Relaxed structures: Rh(111) on ThO2(110) (fluorite structure)

The metal film is strained to fit the substrate, and the learned potential PET-MAD placed it. DFT then relaxed the substrate's upper half and the film's two nearest planes, with the rest of the film rigid.

The substrate's slab alone (30 O and 15 Th atoms), relaxed in r2SCAN+rVV10:
45
Lattice="3.9505 5.5869 0 -7.901 5.5869 0 0 0 28.1378" pbc="T T F"
O -5.926 4.272 5.5
O -1.975 4.272 5.5
O 1.975 4.272 5.5
O -5.926 6.902 5.5
O -1.975 6.902 5.5
O 1.975 6.902 5.5
Th 0.001 0.001 5.588
Th -3.95 5.588 5.588
Th 0.001 5.588 5.588
Th -1.975 2.794 7.338
Th 1.976 2.794 7.338
Th -1.975 8.381 7.338
O 0 1.381 7.403
O -3.95 4.206 7.403
O 0 4.206 7.403
O -3.95 6.968 7.403
O 0 6.968 7.403
O -3.95 9.793 7.403
Th 0 0 9.384
O -1.975 1.397 9.384
O -5.926 4.19 9.384
O -1.975 4.19 9.384
O 1.975 4.19 9.384
Th -3.95 5.587 9.384
Th 0 5.587 9.384
O -5.926 6.984 9.384
O -1.975 6.984 9.384
O 0 1.381 11.366
Th -1.974 2.794 11.431
Th 1.976 2.794 11.431
O -3.95 4.206 11.367
O 0 4.206 11.367
O -3.95 6.968 11.366
O 0.001 6.968 11.366
Th -1.975 8.381 11.431
O -3.95 9.793 11.367
Th 0.001 0.001 13.182
Th -3.949 5.588 13.182
Th 0.001 5.588 13.182
O -5.926 4.273 13.27
O -1.975 4.273 13.27
O 1.975 4.273 13.27
O -5.926 6.904 13.27
O -1.975 6.904 13.27
O 1.975 6.904 13.27

The strained film alone (44 Rh atoms), relaxed in r2SCAN+rVV10:
44
Lattice="3.9505 5.5869 0 -7.901 5.5869 0 0 0 28.1378" pbc="T T F"
Rh -1.493 1.967 15.501
Rh 1.021 2.475 15.501
Rh -3.289 3.999 15.501
Rh -0.775 4.507 15.501
Rh 1.739 5.014 15.501
Rh -7.599 5.522 15.501
Rh -5.085 6.03 15.501
Rh -2.571 6.538 15.501
Rh -0.057 7.046 15.501
Rh -4.366 8.57 15.501
Rh -1.852 9.078 15.501
Rh -2.919 2.506 17.681
Rh -0.405 3.014 17.681
Rh 2.109 3.522 17.681
Rh -4.714 4.538 17.681
Rh -2.201 5.045 17.681
Rh 0.313 5.553 17.681
Rh 2.827 6.061 17.681
Rh -6.51 6.569 17.681
Rh -3.996 7.077 17.681
Rh -1.482 7.585 17.681
Rh -3.278 9.617 17.681
Rh -0.031 1.526 19.852
Rh -1.827 3.558 19.852
Rh 0.687 4.066 19.852
Rh 3.201 4.573 19.852
Rh -6.136 5.081 19.852
Rh -3.622 5.589 19.852
Rh -1.108 6.097 19.852
Rh 1.406 6.605 19.852
Rh -5.418 7.621 19.852
Rh -2.904 8.129 19.852
Rh -0.39 8.637 19.852
Rh -1.467 2.034 22.039
Rh 1.047 2.542 22.039
Rh -3.263 4.066 22.039
Rh -0.749 4.573 22.039
Rh 1.765 5.081 22.039
Rh -7.573 5.589 22.039
Rh -5.059 6.097 22.039
Rh -2.545 6.605 22.039
Rh -0.031 7.113 22.039
Rh -4.341 8.637 22.039
Rh -1.827 9.145 22.039
